Relaxed structures: Pm-3m TaIr3(100) on F-43m AlSb(100)

5 cells of TaIr3(100) on 4 of AlSb(100), with [02-1] along [01-1]; the film is strained by +0.3% and +0.3% in the plane and −0.1% along its normal. The learned potential PET-MAD placed the film on the substrate, for up to three pairs of terminations. DFT then relaxed up to 6 Å on each side of the interface, with the rest of the substrate held and the rest of the film rigid, and the same atoms of each slab alone.

The interface (32 Al, 45 Ir, 32 Sb and 15 Ta atoms), relaxed in r2SCAN+rVV10:
124
Lattice="0 8.7189 0 -8.7189 0 0 0 0 50.4" pbc="T T F"
Sb -2.275 0.003 7.694
Sb -6.635 4.363 7.694
Al -2.163 1.557 9.702
Al -6.527 2.814 9.708
Al -6.522 5.917 9.702
Al -2.167 7.173 9.708
Sb -8.706 2.181 11.104
Sb -4.342 2.196 11.097
Sb -4.346 6.54 11.104
Sb -8.702 6.556 11.097
Al -4.381 0.01 12.649
Al -0.022 4.369 12.649
Al -8.699 0.006 12.66
Al -4.339 4.366 12.66
Sb -6.539 0 14.188
Sb -2.18 0 14.188
Sb -6.539 4.359 14.188
Sb -2.18 4.359 14.188
Al -6.539 2.18 15.73
Al -2.18 2.18 15.73
Al -6.539 6.539 15.73
Al -2.18 6.539 15.73
Sb -4.359 2.18 17.271
Sb 0 2.18 17.271
Sb -4.359 6.539 17.271
Sb 0 6.539 17.271
Al -4.359 0 18.812
Al 0 0 18.812
Al -4.359 4.359 18.812
Al 0 4.359 18.812
Sb -6.539 0 20.353
Sb -2.18 0 20.353
Sb -6.539 4.359 20.353
Sb -2.18 4.359 20.353
Al -6.539 2.18 21.895
Al -2.18 2.18 21.895
Al -6.539 6.539 21.895
Al -2.18 6.539 21.895
Sb -4.359 2.18 23.436
Sb 0 2.18 23.436
Sb -4.359 6.539 23.436
Sb 0 6.539 23.436
Al -4.359 0 24.977
Al 0 0 24.977
Al -4.359 4.359 24.977
Al 0 4.359 24.977
Sb -6.539 0 26.519
Sb -2.18 0 26.519
Sb -6.539 4.359 26.519
Sb -2.18 4.359 26.519
Al -6.384 2.123 28.051
Al -2.178 2.203 28.074
Al -2.182 6.515 28.073
Al -6.694 6.595 28.052
Sb -8.61 2.41 29.448
Sb -4.468 6.297 29.446
Sb -4.286 1.859 29.739
Sb -0.074 6.85 29.742
Al -5.096 4.143 31.064
Al -7.98 4.564 31.064
Sb -6.537 8.711 31.25
Sb -2.179 4.35 31.352
Al -0.635 0.821 31.484
Al -3.724 7.877 31.486
Ir -4.793 0.887 33.113
Ir -7.413 1.73 33.105
Ir -6.538 4.349 33.093
Ir -5.664 6.969 33.105
Ir -8.284 7.811 33.112
Ir -1.326 2.597 33.177
Ir -3.941 3.505 33.197
Ir -0.418 5.194 33.197
Ir -3.034 6.101 33.178
Ir -2.179 8.709 33.173
Ta -6.539 8.709 34.912
Ir -0.403 0.847 35.015
Ta -3.034 1.729 34.964
Ir -5.678 2.618 35.023
Ta -8.287 3.484 34.953
Ta -4.791 5.215 34.953
Ir -7.399 6.081 35.023
Ta -1.325 6.97 34.964
Ir -3.956 7.852 35.016
Ir -2.179 4.349 35.066
Ir -4.807 0.868 36.976
Ir -7.411 1.725 36.98
Ir -1.299 2.597 36.969
Ir -3.927 3.48 36.979
Ir -6.539 4.349 36.984
Ir -0.432 5.218 36.979
Ir -3.059 6.102 36.969
Ir -5.666 6.973 36.98
Ir -8.271 7.83 36.976
Ir -2.179 8.709 36.971
Ir -0.435 0.861 38.905
Ta -3.052 1.734 38.856
Ir -5.666 2.604 38.905
Ta -8.283 3.478 38.856
Ir -2.179 4.348 38.905
Ta -4.795 5.222 38.856
Ir -7.41 6.092 38.905
Ta -1.308 6.966 38.856
Ir -3.923 7.836 38.905
Ta -6.539 8.71 38.856
Ir -4.795 0.861 40.862
Ir -7.409 1.732 40.864
Ir -1.307 2.605 40.862
Ir -3.921 3.476 40.864
Ir -6.538 4.349 40.862
Ir -0.433 5.22 40.864
Ir -3.051 6.093 40.862
Ir -5.665 6.963 40.864
Ir -8.282 7.837 40.862
Ir -2.177 8.707 40.864
Ir -0.431 0.86 42.741
Ta -3.05 1.735 42.728
Ir -5.663 2.604 42.741
Ta -8.281 3.478 42.728
Ir -2.175 4.348 42.741
Ta -4.793 5.222 42.728
Ir -7.406 6.091 42.741
Ta -1.306 6.966 42.728
Ir -3.919 7.835 42.741
Ta -6.537 8.71 42.728

The strained slab of Pm-3m TaIr3(100) alone (45 Ir and 15 Ta atoms), relaxed in r2SCAN+rVV10:
60
Lattice="0 8.7189 0 -8.7189 0 0 0 0 23.04" pbc="T T F"
Ir -4.795 0.862 6.752
Ir -7.411 1.734 6.752
Ir -1.308 2.606 6.752
Ir -3.924 3.477 6.752
Ir -6.539 4.349 6.752
Ir -0.436 5.221 6.752
Ir -3.052 6.093 6.752
Ir -5.667 6.965 6.752
Ir -8.283 7.837 6.752
Ir -2.18 8.709 6.752
Ta -3.052 1.734 8.482
Ta -8.283 3.478 8.483
Ta -4.795 5.221 8.482
Ta -1.308 6.965 8.482
Ta -6.539 8.709 8.482
Ir -0.436 0.862 8.591
Ir -5.667 2.606 8.591
Ir -2.18 4.35 8.591
Ir -7.411 6.093 8.591
Ir -3.924 7.837 8.591
Ir -4.795 0.862 10.53
Ir -7.411 1.734 10.53
Ir -1.308 2.606 10.53
Ir -3.924 3.478 10.53
Ir -6.539 4.349 10.53
Ir -0.436 5.221 10.53
Ir -3.052 6.093 10.53
Ir -5.667 6.965 10.53
Ir -8.283 7.837 10.53
Ir -2.18 8.709 10.53
Ta -3.052 1.735 12.413
Ta -8.284 3.478 12.413
Ta -4.796 5.222 12.413
Ta -1.308 6.966 12.413
Ta -6.54 8.71 12.413
Ir -0.436 0.861 12.462
Ir -5.667 2.605 12.462
Ir -2.179 4.349 12.462
Ir -7.411 6.092 12.462
Ir -3.923 7.836 12.462
Ir -4.795 0.862 14.419
Ir -7.409 1.732 14.422
Ir -1.308 2.606 14.419
Ir -3.922 3.476 14.422
Ir -6.539 4.349 14.419
Ir -0.434 5.22 14.422
Ir -3.052 6.093 14.419
Ir -5.665 6.963 14.422
Ir -8.283 7.837 14.419
Ir -2.178 8.707 14.422
Ir -0.432 0.86 16.298
Ta -3.05 1.735 16.285
Ir -5.663 2.604 16.298
Ta -8.281 3.479 16.285
Ir -2.176 4.348 16.298
Ta -4.794 5.223 16.285
Ir -7.407 6.092 16.298
Ta -1.306 6.966 16.285
Ir -3.919 7.835 16.298
Ta -6.538 8.71 16.285

The interface (32 Al, 45 Ir, 32 Sb and 15 Ta atoms), relaxed in r2SCAN+rVV10:
124
Lattice="0 8.7189 0 -8.7189 0 0 0 0 46.08" pbc="T T F"
Sb -6.259 0.012 6.666
Sb -2.444 0.012 6.66
Sb -6.804 4.372 6.66
Sb -1.899 4.371 6.666
Al -8.712 0.039 7.399
Al -4.352 4.399 7.399
Al -6.523 2.194 8.246
Al -2.176 2.189 8.247
Al -6.535 6.549 8.247
Al -2.163 6.553 8.246
Sb -8.709 2.143 9.838
Sb -4.35 2.217 9.844
Sb -4.349 6.503 9.838
Sb -8.709 6.577 9.844
Al -4.359 0 11.377
Al 0 0 11.377
Al -4.359 4.359 11.377
Al 0 4.359 11.377
Sb -6.539 0 12.918
Sb -2.18 0 12.918
Sb -6.539 4.359 12.918
Sb -2.18 4.359 12.918
Al -6.539 2.18 14.459
Al -2.18 2.18 14.459
Al -6.539 6.539 14.459
Al -2.18 6.539 14.459
Sb -4.359 2.18 16
Sb 0 2.18 16
Sb -4.359 6.539 16
Sb 0 6.539 16
Al -4.359 0 17.542
Al 0 0 17.542
Al -4.359 4.359 17.542
Al 0 4.359 17.542
Sb -6.539 0 19.083
Sb -2.18 0 19.083
Sb -6.539 4.359 19.083
Sb -2.18 4.359 19.083
Al -6.539 2.18 20.624
Al -2.18 2.18 20.624
Al -6.539 6.539 20.624
Al -2.18 6.539 20.624
Sb -4.359 2.18 22.166
Sb 0 2.18 22.166
Sb -4.359 6.539 22.166
Sb 0 6.539 22.166
Al -4.359 0 23.707
Al 0 0 23.707
Al -4.359 4.359 23.707
Al 0 4.359 23.707
Sb -6.574 3.923 25.229
Sb -2.146 4.78 25.232
Sb -6.497 0.352 25.331
Sb -2.219 8.348 25.329
Al -2.283 2.25 25.744
Al -6.409 6.449 25.745
Sb -0.709 1.763 27.914
Sb -7.976 6.912 27.918
Sb -3.667 2.785 28.07
Sb -5.014 5.891 28.067
Al -6.815 0.99 28.229
Al -1.867 7.686 28.23
Al -8.698 4.336 28.417
Al -4.34 8.697 28.398
Ir -2.567 0.871 29.814
Ir -6.113 7.804 29.815
Ir -7.787 2.585 29.924
Ir -1.749 3.45 29.907
Ir -6.93 5.225 29.906
Ir -0.894 6.088 29.924
Ir -8.699 8.696 29.884
Ir -5.211 1.744 29.956
Ir -4.34 4.338 30.033
Ir -3.47 6.93 29.956
Ir -6.948 0.83 31.838
Ta -0.833 1.734 31.787
Ta -6.099 3.482 31.805
Ta -2.582 5.192 31.805
Ta -7.847 6.941 31.787
Ir -1.732 7.844 31.837
Ta -4.34 8.696 31.784
Ir -3.451 2.572 31.858
Ir -8.699 4.337 31.858
Ir -5.23 6.102 31.858
Ir -2.594 0.844 33.791
Ir -5.212 1.718 33.789
Ir -7.835 2.583 33.784
Ir -1.72 3.459 33.792
Ir -4.34 4.337 33.795
Ir -6.959 5.214 33.792
Ir -0.845 6.091 33.784
Ir -3.468 6.956 33.789
Ir -6.085 7.83 33.791
Ir -8.699 8.696 33.789
Ir -6.955 0.849 35.725
Ta -0.853 1.722 35.676
Ir -3.468 2.592 35.725
Ta -6.084 3.466 35.676
Ir -8.699 4.336 35.725
Ta -2.597 5.21 35.676
Ir -5.211 6.08 35.725
Ta -7.828 6.953 35.676
Ir -1.724 7.824 35.725
Ta -4.34 8.697 35.676
Ir -2.596 0.849 37.682
Ir -5.21 1.72 37.684
Ir -7.827 2.593 37.682
Ir -1.722 3.463 37.684
Ir -4.34 4.337 37.682
Ir -6.954 5.207 37.684
Ir -0.852 6.08 37.682
Ir -3.466 6.951 37.684
Ir -6.083 7.824 37.682
Ir -8.697 8.695 37.684
Ta -0.851 1.722 39.548
Ta -6.082 3.466 39.548
Ta -2.595 5.21 39.548
Ta -7.826 6.954 39.548
Ta -4.338 8.697 39.548
Ir -6.951 0.848 39.561
Ir -3.464 2.592 39.561
Ir -8.695 4.335 39.561
Ir -5.207 6.079 39.561
Ir -1.72 7.823 39.561

The interface (32 Al, 45 Ir, 32 Sb and 15 Ta atoms), relaxed in r2SCAN+rVV10:
124
Lattice="0 8.7189 0 -8.7189 0 0 0 0 50.4" pbc="T T F"
Sb -2.275 0.003 7.578
Sb -6.635 4.363 7.578
Al -2.163 1.557 9.586
Al -6.527 2.814 9.592
Al -6.522 5.917 9.586
Al -2.167 7.173 9.592
Sb -8.706 2.181 10.988
Sb -4.342 2.196 10.981
Sb -4.346 6.54 10.988
Sb -8.702 6.556 10.981
Al -8.699 0.006 12.544
Al -4.381 0.01 12.533
Al -4.339 4.366 12.544
Al -0.022 4.369 12.533
Sb -6.539 0 14.072
Sb -2.18 0 14.072
Sb -6.539 4.359 14.072
Sb -2.18 4.359 14.072
Al -6.539 2.18 15.614
Al -2.18 2.18 15.614
Al -6.539 6.539 15.614
Al -2.18 6.539 15.614
Sb -4.359 2.18 17.155
Sb 0 2.18 17.155
Sb -4.359 6.539 17.155
Sb 0 6.539 17.155
Al -4.359 0 18.696
Al 0 0 18.696
Al -4.359 4.359 18.696
Al 0 4.359 18.696
Sb -6.539 0 20.238
Sb -2.18 0 20.238
Sb -6.539 4.359 20.238
Sb -2.18 4.359 20.238
Al -6.539 2.18 21.779
Al -2.18 2.18 21.779
Al -6.539 6.539 21.779
Al -2.18 6.539 21.779
Sb -4.359 2.18 23.32
Sb 0 2.18 23.32
Sb -4.359 6.539 23.32
Sb 0 6.539 23.32
Al -4.359 0 24.861
Al 0 0 24.861
Al -4.359 4.359 24.861
Al 0 4.359 24.861
Sb -6.539 0 26.403
Sb -2.18 0 26.403
Sb -6.539 4.359 26.403
Sb -2.18 4.359 26.403
Al -6.598 2.142 27.94
Al -2.133 6.481 27.944
Al -6.508 6.572 27.915
Al -2.27 2.24 27.975
Sb -0.053 2.003 29.494
Sb -4.476 2.449 29.533
Sb -8.658 6.398 29.463
Sb -4.331 6.767 29.453
Al -3.71 0.313 31.037
Al -7.994 4.121 31.032
Al -0.808 8.522 31.079
Sb -2.151 4.148 31.329
Al -4.976 4.85 31.274
Sb -6.619 8.5 31.32
Ir -6.662 4.187 33.138
Ir -4.913 0.628 33.288
Ta -7.58 1.625 33.281
Ir -1.458 2.427 33.313
Ta -4.08 3.15 33.328
Ir -3.209 5.835 33.259
Ir -8.44 7.723 33.296
Ta -2.329 8.512 33.326
Ta -0.537 5.14 33.376
Ta -5.808 6.759 33.355
Ir -0.559 0.695 35.198
Ir -3.189 1.536 35.198
Ir -5.838 2.412 35.155
Ir -8.418 3.317 35.173
Ir -2.322 4.159 35.187
Ir -4.929 4.997 35.176
Ir -7.518 5.922 35.18
Ir -1.459 6.787 35.19
Ir -4.076 7.624 35.192
Ir -6.685 8.537 35.177
Ir -4.936 0.675 37.142
Ir -1.445 2.425 37.147
Ir -6.68 4.16 37.134
Ir -3.193 5.9 37.145
Ir -8.422 7.652 37.148
Ta -7.551 1.546 37.183
Ta -4.066 3.292 37.179
Ta -0.579 5.033 37.182
Ta -5.805 6.778 37.179
Ta -2.317 8.521 37.191
Ir -0.577 0.675 39.072
Ir -3.191 1.547 39.073
Ir -5.808 2.419 39.072
Ir -8.423 3.291 39.073
Ir -2.321 4.163 39.072
Ir -4.935 5.034 39.073
Ir -7.552 5.907 39.072
Ir -1.447 6.778 39.073
Ir -4.065 7.65 39.072
Ir -6.679 8.522 39.073
Ir -4.936 0.673 41.041
Ir -1.448 2.416 41.041
Ir -6.68 4.16 41.041
Ir -3.192 5.904 41.041
Ir -8.424 7.648 41.041
Ta -7.551 1.547 41.086
Ta -4.064 3.29 41.086
Ta -0.576 5.034 41.086
Ta -5.808 6.778 41.086
Ta -2.32 8.522 41.086
Ir -0.574 0.673 42.863
Ir -3.19 1.545 42.864
Ir -5.805 2.417 42.863
Ir -8.421 3.289 42.864
Ir -2.317 4.16 42.863
Ir -4.934 5.033 42.864
Ir -7.549 5.904 42.863
Ir -1.446 6.776 42.864
Ir -4.061 7.648 42.863
Ir -6.678 8.52 42.864

The strained slab of Pm-3m TaIr3(100) alone (45 Ir and 15 Ta atoms), relaxed in r2SCAN+rVV10:
60
Lattice="0 8.7189 0 -8.7189 0 0 0 0 23.04" pbc="T T F"
Ir -4.949 0.671 6.752
Ta -7.563 1.545 6.762
Ir -1.461 2.415 6.752
Ta -4.076 3.289 6.762
Ir -6.693 4.158 6.752
Ta -0.588 5.033 6.762
Ir -3.205 5.902 6.752
Ta -5.819 6.777 6.762
Ir -8.437 7.646 6.752
Ta -2.332 8.521 6.762
Ir -0.589 0.672 8.625
Ir -3.205 1.544 8.624
Ir -5.821 2.416 8.625
Ir -8.436 3.288 8.624
Ir -2.333 4.16 8.625
Ir -4.949 5.031 8.624
Ir -7.564 5.903 8.625
Ir -1.461 6.775 8.624
Ir -4.077 7.647 8.625
Ir -6.693 8.519 8.624
Ir -4.949 0.672 10.58
Ta -7.564 1.545 10.618
Ir -1.461 2.416 10.58
Ta -4.077 3.288 10.618
Ir -6.692 4.16 10.58
Ta -0.589 5.032 10.618
Ir -3.205 5.904 10.58
Ta -5.821 6.776 10.618
Ir -8.436 7.647 10.58
Ta -2.333 8.52 10.618
Ir -0.59 0.673 12.508
Ir -3.204 1.544 12.509
Ir -5.821 2.417 12.508
Ir -8.436 3.288 12.509
Ir -2.334 4.16 12.508
Ir -4.948 5.032 12.509
Ir -7.565 5.904 12.508
Ir -1.46 6.776 12.509
Ir -4.078 7.648 12.508
Ir -6.692 8.52 12.509
Ir -4.949 0.67 14.476
Ta -7.564 1.544 14.522
Ir -1.461 2.414 14.476
Ta -4.077 3.288 14.522
Ir -6.693 4.158 14.476
Ta -0.589 5.032 14.522
Ir -3.205 5.902 14.476
Ta -5.821 6.776 14.522
Ir -8.437 7.645 14.476
Ta -2.333 8.519 14.522
Ir -0.586 0.67 16.299
Ir -3.203 1.543 16.3
Ir -5.818 2.414 16.299
Ir -8.434 3.287 16.3
Ir -2.33 4.158 16.299
Ir -4.947 5.03 16.3
Ir -7.562 5.902 16.299
Ir -1.459 6.774 16.3
Ir -4.074 7.645 16.299
Ir -6.691 8.518 16.3
